Relaxed structures from a DFT study of an O vacancy near the interface of amorphous HfO2 on amorphous Al2O3

They can include metastable forms and reference structures, such as a clean host or a free molecule. Learned potentials proposed many of the starting structures, and made any amorphous part.

A periodic cell (Al104Hf80O315, charge +2), relaxed in HSE06:
499
Lattice="11 11 0 -11 11 0 0 0 23.3476" pbc="T T T"
Al -3.234 5.723 0.012
Al 3.278 18.171 0.008
Al 3.26 7.189 0.055
O 0.737 15.525 0.138
O 0.74 4.531 0.178
Hf 0.03 17.566 0.247
Hf 1.156 20.523 0.343
Hf 0.009 6.546 0.377
Hf 1.177 9.545 0.351
Hf -6.331 13.305 0.44
Hf 4.655 13.278 0.422
O -1.346 3.082 0.5
O 3.72 5.479 0.516
O 7.153 7.344 0.525
O -8.614 11.184 0.519
O 2.376 11.205 0.5
O -1.357 14.078 0.524
O 3.744 16.457 0.491
O -3.911 7.245 0.626
Hf -2.858 12.835 0.807
Hf 8.137 12.862 0.786
Hf -6.51 10.002 0.956
Hf 4.506 10.008 1.005
Hf -2.992 8.944 1.087
Hf 8.083 8.996 1.074
O 1.724 18.62 1.139
O -0.935 19.268 1.138
O 1.727 7.639 1.161
O -1.051 8.17 1.226
O -6.603 7.832 1.309
O 4.399 7.834 1.347
O -2.426 10.975 1.441
O 8.591 11.019 1.442
O -3.554 4.954 1.599
O -3.587 16.051 1.597
O 0.98 1.944 1.682
O 0.981 12.977 1.682
Hf -5.674 5.808 1.845
O -4.718 9.847 1.805
O 6.313 9.86 1.79
Hf 5.29 5.81 1.895
O 5.02 14.732 1.942
O -0.869 5.583 2.025
O -6.631 12.148 1.992
O 4.376 12.103 1.968
O -5.984 14.76 1.96
O -0.839 16.659 2.005
Hf 0.049 3.744 2.188
Hf 0.054 14.803 2.165
O 0.777 9.943 2.307
O 0.851 20.889 2.34
O -7.601 9.931 2.619
O 3.331 9.929 2.62
O -3.982 12.757 2.582
O 7.021 12.76 2.574
Hf -8.664 11.721 2.755
Hf 2.331 11.759 2.755
O 1.589 4.441 3.085
Hf 2.838 7.997 3.101
O 1.606 15.422 3.084
Hf 2.882 18.992 3.053
Hf -0.433 8.489 3.185
O -2.61 9.071 3.181
O 8.429 9.051 3.152
Hf -0.358 19.363 3.15
O 3.829 6.263 3.316
Hf -2.599 16.279 3.341
O 3.868 17.261 3.284
Hf -2.598 5.261 3.354
Hf -3.646 10.909 3.401
Hf 7.375 10.917 3.389
O -4.425 6.454 3.488
O -1.476 14.51 3.538
O -4.453 17.468 3.514
O -1.48 3.47 3.554
O 1.071 7.314 3.686
Hf -5.715 13.621 3.664
Hf 5.309 13.645 3.669
O 1.157 18.216 3.685
O -7.519 12.821 4.138
O 3.505 12.82 4.128
O -1.61 6.989 4.168
O -1.599 17.972 4.17
O -3.929 3.939 4.348
O -3.922 14.956 4.332
O -2.029 11.592 4.465
O 8.981 11.564 4.466
O -9.733 11.846 4.455
O 1.273 11.876 4.451
Hf 2.628 5.099 4.641
O -6.471 15.228 4.61
O 4.514 15.236 4.611
Hf 2.613 16.156 4.623
Hf -3.56 7.921 4.741
Hf 7.453 7.938 4.73
O -4.662 9.742 4.734
O 6.342 9.738 4.704
O -7.764 8.523 4.924
O 3.228 8.524 4.96
O -0.284 9.217 5.032
O -0.242 20.155 4.981
O -4.534 12.531 5.113
O 6.485 12.512 5.114
Hf -2.613 13.523 5.061
Hf 8.392 13.496 5.076
Hf 10.768 11.1 5.493
Hf -0.229 11.161 5.506
O 1.903 3.477 5.583
O 1.93 14.509 5.59
Hf -5.291 5.536 5.674
O -3.256 6.014 5.73
Hf -5.275 16.556 5.652
O -3.244 17.03 5.728
O -5.235 7.568 5.886
O 5.779 7.586 5.894
O 1.333 6.047 6.013
Hf -6.363 9.262 6.025
Hf 4.652 9.279 6.029
O 1.315 17.049 6.041
O -0.938 5.08 6.122
Hf -0.464 7.174 6.058
O -6.816 11.247 6.078
O 4.202 11.262 6.096
Hf -8.368 12.599 6.106
Hf 2.661 12.63 6.111
Hf -0.483 18.178 6.086
O -0.719 2.065 6.192
O -2.451 8.593 6.232
O 8.569 8.61 6.214
O -0.709 13.107 6.197
O -0.941 16.086 6.152
O 3.814 5.865 6.447
O 3.797 16.896 6.434
O -9.584 11.001 6.832
O 1.424 11.034 6.826
O -2.896 3.162 6.931
O -2.893 14.174 6.922
Hf 0.637 4.114 7.016
O -6.635 13.8 6.995
O 4.401 13.806 7.025
Hf 0.644 15.112 7.022
Hf -5.351 12.217 7.19
Hf 5.67 12.218 7.229
O 0.921 8.208 7.292
O 0.903 19.199 7.316
O -1.095 10.642 7.425
O 9.911 10.61 7.416
O -4.716 4.997 7.543
Hf -2.562 5.106 7.481
O -3.271 11.817 7.479
O 7.747 11.8 7.506
O -4.71 16.009 7.523
Hf -2.567 16.112 7.492
Hf 2.549 6.963 7.633
Hf -3.072 9.83 7.585
Hf 7.941 9.813 7.601
Hf 2.537 17.954 7.644
O -5.114 10.103 7.686
O 5.899 10.097 7.696
O 1.601 2.407 7.835
O -1.393 6.918 7.839
O -7.305 8.686 7.837
O 3.71 8.686 7.834
O 1.636 13.421 7.847
O -1.43 17.936 7.856
Hf -1.561 1.781 8.098
Hf -1.584 12.797 8.096
O -0.917 3.795 8.412
O 1.524 5.326 8.371
Hf 0.659 9.94 8.351
O -0.915 14.792 8.436
O 1.516 16.32 8.398
Hf 0.652 20.933 8.376
Hf -6.095 15.011 8.626
O -7.124 11.767 8.655
O 3.882 11.762 8.671
Hf 4.947 14.978 8.69
O -4.988 13.33 8.928
O 6.021 13.285 8.995
O 4.157 5.878 9.306
O 4.165 16.853 9.322
O 0.004 0.79 9.383
O -2.598 9.229 9.371
O 8.425 9.23 9.39
Hf -6.706 9.912 9.419
Hf 4.306 9.904 9.423
O 0.024 11.816 9.377
O -2.594 5.477 9.53
O -2.595 16.464 9.546
Hf -8.764 12.649 9.609
Hf 2.251 12.64 9.625
O 3.202 3.502 9.656
O 2.139 10.326 9.744
O 3.216 14.487 9.693
O -8.863 10.322 9.756
Hf -1.555 7.327 9.85
O 2.244 7.298 9.892
O 0.007 8.683 9.896
Hf -1.551 18.309 9.875
O 2.268 18.291 9.907
O 0.023 19.65 9.925
O -2.091 2.177 10.008
O 5.827 8.432 10.014
O -5.201 8.455 10.009
O -2.124 13.163 10.003
Hf 2.225 5.232 10.255
Hf 2.236 16.212 10.27
O -5.126 10.93 10.424
Hf -1.367 4.055 10.509
O 5.847 10.91 10.467
Hf -1.389 15.04 10.528
O 0.819 3.81 10.561
O 0.819 14.808 10.608
O 5.666 14.941 10.819
O -5.358 14.96 10.79
Hf -6.444 7.127 10.851
Hf 4.582 7.112 10.864
Hf -5.362 12.875 10.879
O -0.453 6.055 11.001
Hf 5.647 12.852 10.996
O -0.47 17.026 11.037
Hf -3.73 9.593 11.065
Hf 7.274 9.591 11.072
O -7.358 8.938 11.24
O 3.659 8.921 11.214
O -7.255 12.509 11.233
Hf -0.796 0.858 11.319
Hf 1.542 8.882 11.319
Hf -0.769 11.829 11.293
O 3.745 12.491 11.294
Hf 1.533 19.864 11.34
O -2.6 7.861 11.491
O -2.601 18.841 11.496
O 1.315 1.464 11.575
O 1.314 12.452 11.616
O -2.71 11.251 11.788
O 8.246 11.286 11.767
O -2.697 4.431 12.025
Al -4.418 4.767 12.021
O 3.239 5.912 11.979
O -4.826 6.498 11.976
O 6.165 6.451 12.034
O 3.217 16.941 11.996
O -0.794 2.721 12.112
O -0.008 10.092 12.098
O -0.822 13.686 12.109
O -2.736 15.415 12.06
Al -4.468 15.709 12.066
O 0.02 21.113 12.109
Al 0.906 3.185 12.224
Al 0.882 14.165 12.262
Al -8.228 12.226 12.712
O -4.471 13.068 12.7
Al -0.221 6.276 12.75
O 1.156 7.436 12.809
Al 2.771 12.181 12.766
O 6.428 13.023 12.838
Al -0.233 17.232 12.786
O 1.134 18.407 12.853
Al -3.492 7.309 12.961
O 6.863 9.037 12.984
O -4.151 9.071 12.991
Al -3.484 18.283 12.961
O 0.674 4.781 13.112
O 2.149 10.4 13.143
O 0.636 15.734 13.189
O -8.861 10.526 13.256
Al -2.819 12.322 13.33
Al 8.097 12.329 13.348
O 2.253 2.899 13.383
O 2.216 13.85 13.46
O -1.885 6.339 13.561
Al 2.75 6.575 13.572
O -6.697 11.641 13.605
O -1.906 17.302 13.586
Al 2.757 17.602 13.607
O 4.223 11.599 13.741
O -1.104 11.729 13.694
O 9.854 11.753 13.659
O -4.322 4.707 13.807
Al -2.561 4.551 13.938
O 3.627 8.116 13.904
Al 0.375 10.62 13.861
Al -10.644 10.688 13.874
O -4.405 15.524 13.864
O -7.529 8.245 14.026
Al -2.612 15.504 13.957
Al 3.591 9.909 14.156
Al -5.321 12.523 14.177
O -2.344 2.82 14.29
Al -7.412 10.064 14.254
O -2.301 13.787 14.322
O 4.429 16.989 14.374
O 4.38 5.796 14.498
O 7.115 11.398 14.535
O -3.931 11.454 14.529
Al 5.596 12.442 14.476
Al -4.135 9.689 14.649
Al 6.887 9.656 14.633
Al 1.529 4.107 14.675
O 6.782 7.241 14.722
O -4.235 7.321 14.74
Al 1.549 14.988 14.728
O 0.856 1.213 14.945
Al -0.774 2.121 14.915
Al 4.937 7.467 14.978
Al -6.1 7.622 14.954
O 0.924 12.07 14.994
Al -0.72 13.05 14.953
Al 5.444 15.753 15.014
O 1.964 5.872 15.053
Al -5.607 15.543 15.128
O 2.093 16.716 15.111
O -0.179 9.592 15.189
O 5.124 14.043 15.216
O -0.169 20.634 15.204
O 5.234 9.437 15.253
O -5.806 9.498 15.267
O -0.15 3.825 15.362
O -5.749 13.724 15.429
O -0.109 14.733 15.432
O 8.268 9.113 15.6
O -2.757 9.16 15.621
O 2.956 10.438 15.713
O -2.54 5.231 15.793
O -7.85 10.904 15.775
O -2.545 16.173 15.801
Al -2.771 7.29 15.875
Al -2.776 18.255 15.874
O 2.435 3.249 15.992
Al -8.789 12.403 16.033
O -0.995 7.088 16.235
Al 2.242 12.049 16.181
Al 9.3 10.414 16.305
O 9.608 12.202 16.307
O 2.29 13.908 16.294
O -0.983 18.024 16.257
Al -0.711 5.217 16.434
Al -1.669 10.38 16.359
O 5.294 11.953 16.38
O -1.324 12.169 16.356
Al -0.726 16.151 16.438
Al 0.095 8.456 16.477
Al 0.033 19.46 16.497
O -6.765 7.328 16.622
O 4.295 7.335 16.648
Al 2.408 6.296 16.745
Al 2.534 17.424 16.736
Al 4.429 10.472 16.755
O 5.827 15.93 16.828
O -5.132 15.866 16.857
Al -6.685 10.343 17.032
Al 5.437 13.609 16.954
O 1.653 7.954 17.218
Al -5.472 13.363 17.204
O 7.224 13.89 17.211
O 1.597 18.91 17.159
Al -3.392 4.691 17.269
O 0.801 5.556 17.342
Al -3.37 15.619 17.292
O 0.856 16.366 17.329
O -3.671 7.165 17.45
O -3.726 13.82 17.373
O -5.622 11.677 17.502
Al 8.428 12.66 17.494
O -3.682 18.245 17.458
O -0.606 9.681 17.63
O -2.974 10.947 17.619
O 7.922 10.98 17.553
Al -2.47 12.615 17.576
O -0.693 20.709 17.616
O -8.463 12.591 17.74
Al 1.997 14.971 17.662
Al 2.587 3.432 17.777
Al -5.421 7.589 17.768
Al 5.567 7.748 17.788
O 3.057 11.484 17.768
O 3.234 5.227 17.924
O 3.24 16.235 17.911
O -1.337 4.452 17.966
O -5.551 9.294 17.976
O 5.425 9.54 17.992
O -1.402 15.425 17.963
O -8.106 10.098 18.178
Al 4.959 5.031 18.448
O 4.55 14.118 18.42
O -6.563 14.196 18.409
Al 4.961 15.932 18.468
Al -4.252 10.315 18.629
Al 6.923 10.219 18.733
Al 2.067 19.686 18.692
Al 1.652 7.949 18.95
O 1.224 3.582 18.956
Al 0.173 5.026 18.977
O -3.413 5.118 19.005
O 0.987 14.547 19.002
O -3.428 16.117 19.013
O -1.965 2.107 19.062
O -5.685 6.573 19.142
O 5.355 6.671 19.149
O -1.857 13.05 19.144
Al -0.034 16.143 19.129
Al -3.086 7.005 19.247
Al -0.348 10.358 19.241
Al -8.327 11.541 19.239
Al -3.026 17.952 19.222
Al -0.327 21.429 19.201
Al 2.676 11.497 19.441
O 7.656 8.838 19.498
O -3.454 8.903 19.46
O 0.867 11.622 19.474
O -10.16 11.684 19.52
O -1.268 17.808 19.461
Al -2.179 3.891 19.565
O -1.378 6.916 19.583
Al -2.248 14.819 19.584
O 0.618 20.013 19.657
O 0.532 8.951 19.815
O 1.105 6.435 19.865
O 3.059 7.955 19.916
O 1.087 17.276 19.945
O 3.023 18.941 19.928
O 6.68 11.457 20.032
O -4.335 11.435 20.09
Al 1.015 2.344 20.207
O 2.696 13.042 20.224
Al 0.931 13.302 20.212
O 9.419 10.846 20.341
O -8.245 13.014 20.284
Al 3.985 14.219 20.286
O -5.694 15.509 20.26
O 5.348 15.466 20.292
O -1.564 10.797 20.401
Al -7.038 14.254 20.38
O -0.7 4.274 20.527
O 3.766 10.583 20.468
O -7.242 10.662 20.506
Al -2.777 12.272 20.521
Al 8.235 12.341 20.496
Al -0.025 18.577 20.45
O -0.852 15.263 20.592
Al -0.225 7.558 20.655
Al 2.719 6.325 20.832
O -3.259 14.022 20.799
Al 2.672 17.322 20.761
O 7.852 14.104 20.865
Al -5.303 6.113 21.004
Al 5.732 6.124 20.978
O -3.789 7.023 20.974
O -3.709 17.972 20.969
O 2.928 4.558 21.113
Al -7.057 8.909 21.137
O 2.966 15.54 21.06
Al 7.266 8.7 21.227
Al -3.807 8.767 21.176
Al 3.988 8.859 21.153
Al -5.752 11.332 21.249
Al 5.285 11.311 21.221
O 5.05 13.229 21.34
O 5.673 9.384 21.447
O -5.962 13.296 21.423
O -5.386 9.404 21.554
Al 6.362 14.506 21.623
O -6.711 6.989 21.692
O 4.311 6.989 21.697
Al -4.64 14.513 21.667
O 0.476 2.45 21.907
O 0.437 13.424 21.904
Al 9.521 10.689 22.096
O 0.027 19.077 22.146
Al -1.511 10.648 22.159
O -0.006 8.095 22.294
O -2.561 12.041 22.293
O 8.436 12.05 22.269
Al -0.632 3.902 22.364
O -4.601 5.114 22.405
O 1.9 6.38 22.409
O -2.662 9.319 22.423
O 8.397 9.356 22.402
Al -0.67 14.898 22.387
O -4.613 16.131 22.394
O 1.919 17.352 22.401
O -1.562 5.565 22.724
O -1.585 16.554 22.748
O -7.918 8.984 22.764
O 3.122 8.984 22.769
O -10.94 10.975 22.849
Al 2.473 4.583 22.911
O 0.043 10.959 22.866
Al 2.493 15.581 22.855
O -5.864 11.426 23.02
O 5.101 11.375 22.981
O 2.807 2.828 23.228
O 2.803 13.819 23.19
Al 1.332 1.579 23.287
Al 1.318 12.6 23.297
O 6.566 13.714 23.261
O -4.399 13.756 23.306
Al -3.248 16.773 23.341

A periodic cell (Al104Hf80O315, charge +1, net moment 1 μB), relaxed in HSE06:
499
Lattice="11 11 0 -11 11 0 0 0 23.3476" pbc="T T T"
Al 3.267 7.195 0.018
Al 3.285 18.191 0.024
O 0.743 4.537 0.146
O 0.746 15.533 0.176
Hf 0.019 17.57 0.24
Hf 0.013 6.563 0.269
Hf 1.155 9.542 0.346
Hf 1.161 20.536 0.341
Hf -6.316 13.316 0.428
O -1.331 3.071 0.505
O 3.738 5.487 0.506
O 7.138 7.302 0.534
O -8.616 11.198 0.507
O 2.377 11.205 0.521
Hf 4.701 13.285 0.455
O 3.745 16.489 0.536
O -3.928 7.237 0.628
O -1.345 14.066 0.561
Hf -2.854 12.83 0.808
Hf 8.165 12.84 0.79
Hf -6.51 10.02 0.966
Hf 4.497 10.005 0.988
Hf -2.986 8.931 1.09
Hf 8.057 8.968 1.081
O -0.966 19.242 1.141
O 1.718 7.637 1.15
O -1.013 8.203 1.178
O 1.706 18.634 1.159
O -6.607 7.849 1.333
O 4.398 7.847 1.317
O -2.442 10.969 1.463
O 8.587 10.995 1.455
O -3.561 4.96 1.58
O -3.571 16.026 1.572
O 0.994 1.968 1.669
O 1.016 12.989 1.718
O -4.72 9.838 1.807
O 6.303 9.847 1.792
Hf -5.663 5.832 1.864
Hf 5.314 5.816 1.855
O -0.858 5.615 2.007
O 4.394 12.113 1.991
O -6.629 12.152 1.98
O 5.041 14.749 1.957
O -5.97 14.764 1.953
O -0.858 16.646 1.992
Hf 0.06 3.78 2.161
Hf 0.056 14.804 2.184
O 0.807 9.91 2.334
O 0.819 20.917 2.327
O -7.629 9.941 2.614
O 3.364 9.932 2.628
O -3.977 12.756 2.592
O 7.031 12.761 2.578
Hf -8.668 11.743 2.747
Hf 2.343 11.744 2.777
O 1.609 4.437 3.073
Hf 2.855 7.996 3.071
O 1.604 15.454 3.098
Hf 2.875 18.997 3.064
Hf -0.367 19.389 3.143
Hf -0.395 8.412 3.159
O -2.594 9.045 3.172
O 8.424 9.05 3.158
Hf -2.584 5.262 3.314
O 3.859 6.273 3.3
Hf -2.601 16.28 3.321
O 3.878 17.276 3.316
Hf -3.632 10.899 3.385
Hf 7.377 10.911 3.382
O -1.467 3.483 3.534
O -4.408 6.459 3.493
O -1.476 14.511 3.548
O -4.432 17.475 3.487
O 1.118 7.255 3.691
Hf -5.711 13.636 3.663
Hf 5.31 13.644 3.679
O 1.14 18.245 3.705
O -7.515 12.828 4.132
O 3.503 12.825 4.142
O -1.606 6.969 4.177
O -1.597 17.973 4.163
O -3.912 3.956 4.34
O -3.93 14.959 4.322
O -9.737 11.869 4.446
O -2.032 11.583 4.468
O 8.972 11.575 4.469
O 1.275 11.864 4.465
Hf 2.614 5.137 4.623
O -6.487 15.237 4.608
O 4.525 15.235 4.627
Hf 2.627 16.148 4.64
Hf -3.551 7.923 4.744
Hf 7.455 7.933 4.729
O -4.651 9.744 4.733
O 6.353 9.747 4.721
O -7.769 8.546 4.927
O 3.234 8.528 4.941
O -0.27 9.185 4.999
O -0.254 20.175 4.979
O -4.542 12.547 5.128
O 6.476 12.538 5.13
Hf -2.616 13.518 5.054
Hf 8.396 13.514 5.067
Hf -0.235 11.13 5.496
Hf 10.769 11.118 5.485
O 1.906 3.505 5.579
O 1.925 14.503 5.597
Hf -5.285 16.555 5.647
Hf -5.286 5.546 5.686
O -3.251 17.027 5.722
O -3.263 6.04 5.77
O -5.243 7.578 5.876
O 5.773 7.584 5.881
O 1.324 6.054 6.032
Hf -6.362 9.274 6.024
Hf 4.645 9.276 6.027
O 1.326 17.045 6.049
O -0.944 5.088 6.135
Hf -0.481 7.18 6.075
O -6.82 11.259 6.082
O 4.191 11.259 6.103
Hf -8.369 12.621 6.096
Hf 2.645 12.623 6.123
O -0.936 16.081 6.134
Hf -0.467 18.175 6.063
O -0.718 2.081 6.187
O -2.439 8.601 6.232
O 8.573 8.599 6.213
O -0.716 13.088 6.189
O 3.809 5.878 6.452
O 3.804 16.891 6.456
O -9.586 11.017 6.823
O 1.412 11.022 6.833
O -2.895 3.171 6.925
O -2.896 14.171 6.912
Hf 0.639 4.128 7.018
O -6.642 13.81 6.997
O 4.372 13.802 7.029
Hf 0.639 15.113 7.025
Hf -5.352 12.228 7.188
Hf 5.661 12.223 7.225
O 0.911 8.209 7.303
O 0.909 19.204 7.308
O -1.101 10.63 7.418
O 9.906 10.624 7.405
Hf -2.569 5.11 7.493
O -3.275 11.814 7.49
O 7.739 11.814 7.508
O -4.718 16.009 7.518
Hf -2.568 16.109 7.476
O -4.726 4.992 7.553
Hf 2.541 6.963 7.64
Hf -3.08 9.829 7.59
Hf 7.935 9.826 7.573
O -5.12 10.109 7.684
O 5.893 10.104 7.693
Hf 2.537 17.953 7.663
O 1.602 2.419 7.832
O -7.306 8.688 7.836
O 3.7 8.692 7.837
O -1.41 17.919 7.837
O -1.406 6.926 7.857
O 1.617 13.416 7.855
Hf -1.565 1.793 8.091
Hf -1.583 12.791 8.086
O -0.919 3.804 8.418
O 1.521 5.33 8.388
Hf 0.646 9.938 8.361
O -0.926 14.79 8.424
O 1.512 16.314 8.406
Hf 0.649 20.94 8.361
Hf -6.103 15.02 8.628
O -7.124 11.779 8.662
O 3.866 11.77 8.689
Hf 4.913 14.986 8.68
O -4.993 13.343 8.929
O 6.005 13.3 8.982
O 4.147 5.885 9.319
O 4.133 16.856 9.323
O 0.002 0.8 9.373
O -2.612 9.234 9.381
O 8.412 9.216 9.353
Hf -6.716 9.918 9.417
Hf 4.286 9.911 9.432
O 0.003 11.806 9.379
O -2.606 5.481 9.541
O -2.602 16.465 9.529
Hf 2.22 12.642 9.642
Hf -8.771 12.651 9.606
O 3.195 3.507 9.665
O -8.871 10.332 9.742
O 3.202 14.48 9.725
O 2.123 10.322 9.754
Hf -1.544 18.305 9.847
Hf -1.574 7.33 9.867
O 2.233 7.302 9.908
O -0.006 8.678 9.907
O 2.248 18.293 9.909
O 0.011 19.665 9.912
O -2.091 2.182 10.004
O 5.804 8.44 10.015
O -5.218 8.457 10.009
O -2.135 13.161 9.994
Hf 2.22 5.236 10.273
Hf 2.202 16.211 10.291
O -5.141 10.933 10.424
Hf -1.378 4.06 10.514
O 5.843 10.917 10.455
Hf -1.41 15.035 10.519
O 0.809 3.82 10.57
O 0.798 14.772 10.578
O 5.642 14.947 10.811
O -5.377 14.965 10.793
Hf -6.47 7.131 10.854
Hf 4.565 7.121 10.877
Hf -5.381 12.879 10.877
O -0.47 6.06 11.015
Hf 7.275 9.59 11.034
Hf 5.597 12.858 10.969
O -0.46 17.021 11.005
Hf -3.755 9.591 11.075
O -7.374 8.947 11.232
O 3.641 8.93 11.236
O -7.27 12.507 11.24
Hf -0.801 0.866 11.308
Hf 1.524 8.868 11.329
Hf -0.798 11.825 11.297
O 3.715 12.446 11.319
Hf 1.519 19.874 11.34
O -2.622 7.866 11.506
O -2.602 18.831 11.461
O 1.302 1.469 11.575
O 1.279 12.428 11.618
O 8.243 11.283 11.745
O -2.742 11.255 11.787
O -2.72 4.42 12.02
Al -4.438 4.773 12.01
O 3.22 5.946 12.008
O -4.846 6.503 11.97
O 6.156 6.456 12.028
O -2.754 15.413 12.049
O 3.199 16.956 12.001
O -0.803 2.725 12.12
O -0.023 10.086 12.106
O -0.847 13.683 12.105
Al -4.483 15.711 12.067
O 0 21.12 12.098
Al 0.898 3.191 12.23
Al 0.854 14.166 12.249
Al -8.246 12.226 12.719
O -4.505 13.074 12.703
Al -0.241 6.276 12.766
O 1.132 7.443 12.832
Al 2.722 12.195 12.79
O 6.397 13.004 12.803
Al -0.244 17.239 12.765
O 1.11 18.428 12.831
O 6.888 9.033 12.945
Al -3.475 18.276 12.937
Al -3.525 7.309 12.975
O -4.18 9.075 13.001
O 0.667 4.788 13.118
O 0.622 15.745 13.14
O 2.11 10.406 13.232
O -8.879 10.512 13.24
Al -2.854 12.321 13.334
Al 8.083 12.33 13.318
O 2.246 2.909 13.381
O 2.202 13.878 13.398
O -1.91 6.328 13.56
Al 2.728 6.592 13.623
O -6.727 11.64 13.621
O -1.92 17.297 13.557
Al 2.738 17.611 13.624
O -1.143 11.727 13.69
O 9.828 11.747 13.651
O -4.348 4.714 13.793
O 4.146 11.639 13.835
Al -2.591 4.548 13.938
Al 0.323 10.617 13.871
Al -10.661 10.688 13.866
O -4.416 15.55 13.866
O 3.573 8.149 13.995
O -7.531 8.241 14.026
Al -2.621 15.512 13.961
Al -5.355 12.53 14.183
O -2.379 2.812 14.277
Al 3.521 9.939 14.257
Al -7.44 10.055 14.264
O -2.336 13.79 14.311
Al 5.597 12.455 14.437
O 4.401 16.967 14.396
O 4.365 5.822 14.503
O 7.095 11.404 14.506
O -3.967 11.456 14.529
Al 6.934 9.656 14.574
Al 1.504 4.108 14.687
O -4.266 7.316 14.748
O 6.789 7.273 14.71
Al -4.175 9.689 14.663
Al 1.554 15.016 14.722
O 0.84 1.22 14.91
Al -0.798 2.121 14.894
O 0.903 12.086 14.943
Al -0.746 13.073 14.939
Al 4.941 7.47 14.992
Al -6.143 7.599 15.008
Al 5.438 15.75 15.029
O 1.934 5.869 15.095
Al -5.623 15.564 15.129
O 2.024 16.756 15.077
O 5.27 9.477 15.174
O -0.215 9.599 15.214
O 5.206 14.021 15.216
O -0.172 20.645 15.207
O -0.19 3.824 15.347
O -5.839 9.503 15.296
O -5.785 13.754 15.41
O -0.128 14.748 15.389
O 8.261 9.141 15.605
O -2.793 9.158 15.629
O -2.588 5.219 15.789
O -7.9 10.884 15.779
O -2.556 16.174 15.81
Al -2.812 7.289 15.886
O 3.045 10.521 15.932
Al -2.78 18.275 15.881
O 2.39 3.235 15.998
Al -8.825 12.389 16.037
O 2.417 14.024 16.029
Al 2.241 12.174 16.082
O -1.042 7.082 16.229
O -1.01 18.057 16.196
Al 9.329 10.411 16.315
O -1.36 12.179 16.333
O 9.619 12.203 16.301
Al -0.779 5.196 16.432
Al -1.699 10.391 16.353
Al -0.731 16.16 16.432
Al 0.03 8.453 16.519
O 5.34 11.955 16.468
Al 0.051 19.445 16.489
Al 4.685 10.374 16.631
O -6.738 7.292 16.666
O 4.398 7.439 16.666
Al 2.219 6.287 16.833
Al 2.335 17.249 16.802
Al 5.52 13.627 16.949
O 5.828 15.846 16.864
O -5.149 15.886 16.861
Al -6.692 10.333 17.022
O 1.623 18.916 17.137
O 1.619 7.983 17.196
Al -5.512 13.382 17.186
Al -3.369 4.697 17.326
O -3.764 13.829 17.34
O 7.263 13.878 17.301
Al -3.385 15.619 17.301
O 0.759 16.512 17.318
O 0.692 5.538 17.363
O -3.686 7.128 17.471
O -5.679 11.704 17.456
Al -2.513 12.624 17.55
Al 8.486 12.656 17.532
O -3.646 18.234 17.476
O -0.657 9.707 17.645
O -3.015 10.954 17.596
O 7.968 10.98 17.585
O -0.67 20.698 17.618
O -8.521 12.581 17.745
Al 2.533 3.422 17.785
Al -5.43 7.597 17.799
Al 5.64 7.749 17.824
O 2.601 12.331 17.797
Al 2.61 14.284 17.777
O -1.436 4.418 17.945
O 3.184 5.236 17.894
O 3.202 16.106 17.884
O -5.541 9.31 18
O 5.499 9.552 17.988
O -1.342 15.362 17.96
O -8.093 10.093 18.191
Al 4.902 5.047 18.422
O 4.436 14.085 18.35
O -6.611 14.211 18.39
Al 4.894 15.944 18.46
Al 1.989 8.759 18.746
Al -4.226 10.294 18.657
Al 2.085 19.665 18.674
Al 6.966 10.235 18.768
O 1.156 3.576 18.944
O 1.218 14.49 18.874
Al 0.12 5.063 19.033
Al 0.229 15.998 18.96
O -3.364 16.105 19.02
O -1.902 2.068 19.103
O -3.434 5.119 19.072
O -1.917 13.035 19.121
O -5.717 6.562 19.161
O 5.349 6.658 19.153
Al -8.34 11.535 19.244
Al -0.315 21.386 19.218
Al -3.053 6.985 19.265
Al -0.392 10.411 19.258
Al -3.021 17.933 19.259
Al 2.53 11.547 19.393
O -1.337 6.883 19.514
O 7.601 8.813 19.521
O -3.44 8.878 19.468
O -1.314 17.86 19.532
Al -2.208 3.853 19.575
O -10.167 11.657 19.552
O 0.725 11.72 19.595
Al -2.144 14.826 19.566
O 0.642 19.98 19.66
O 0.565 9.018 19.758
O 3.024 7.973 19.893
O 1.099 17.233 19.948
O 3.023 18.936 19.941
O 1.067 6.293 19.959
O -4.346 11.454 20.081
O 6.682 11.462 20.054
Al 0.991 2.337 20.194
O -5.659 15.488 20.225
O 9.403 10.781 20.341
O -8.256 13.03 20.267
Al 0.859 13.428 20.253
O 5.282 15.425 20.258
O 3.758 10.636 20.398
O -1.648 10.776 20.398
O 2.646 13.032 20.362
Al -7.032 14.257 20.367
Al -0.023 18.536 20.441
O -0.757 4.227 20.54
Al -0.083 7.547 20.493
O -7.259 10.671 20.524
Al -2.786 12.29 20.529
Al 8.251 12.308 20.511
Al 3.905 14.221 20.451
O -0.616 15.048 20.523
Al 2.645 6.344 20.761
O 7.806 14.05 20.835
Al 2.664 17.331 20.791
O -3.151 14.083 20.858
Al -5.315 6.096 20.973
Al 5.688 6.11 20.979
O -3.79 7.007 20.984
O -3.747 17.95 21.003
O 2.971 4.576 21.099
Al -7.063 8.917 21.136
Al 3.955 8.881 21.128
O 2.935 15.554 21.148
Al -3.812 8.747 21.182
Al 7.22 8.679 21.244
Al -5.756 11.335 21.242
Al 5.256 11.315 21.213
O 5.039 13.234 21.393
O -5.941 13.293 21.4
O -5.388 9.404 21.528
O 5.636 9.397 21.45
Al -4.614 14.512 21.639
Al 6.357 14.484 21.622
O -6.71 6.978 21.705
O 4.286 7.01 21.674
O 0.481 2.44 21.906
O 0.472 13.404 22.008
Al -1.54 10.62 22.144
Al 9.515 10.635 22.095
O 0.015 19.063 22.145
O -0.011 8.054 22.192
O -2.574 12.029 22.303
O 8.471 12.032 22.276
Al -0.637 3.889 22.358
O -4.621 5.093 22.372
O 1.919 6.381 22.412
O -2.694 9.308 22.438
O 8.353 9.338 22.418
Al -0.634 14.85 22.411
O -4.656 16.114 22.405
O 1.915 17.375 22.435
O -1.587 5.534 22.725
O -1.575 16.493 22.686
O -7.907 8.99 22.776
O 3.101 9.005 22.753
O 0.046 21.944 22.84
Al 2.491 4.605 22.88
O -0.007 10.892 22.878
Al 2.494 15.609 22.928
O -5.863 11.427 23.014
O 5.104 11.38 22.985
O 2.825 2.845 23.211
Al 1.36 1.609 23.278
Al -3.255 5.719 23.33
Al 1.401 12.643 23.34
O -4.388 13.748 23.292
O 6.606 13.712 23.267
O 2.853 13.853 23.253
Al -3.247 16.743 23.303
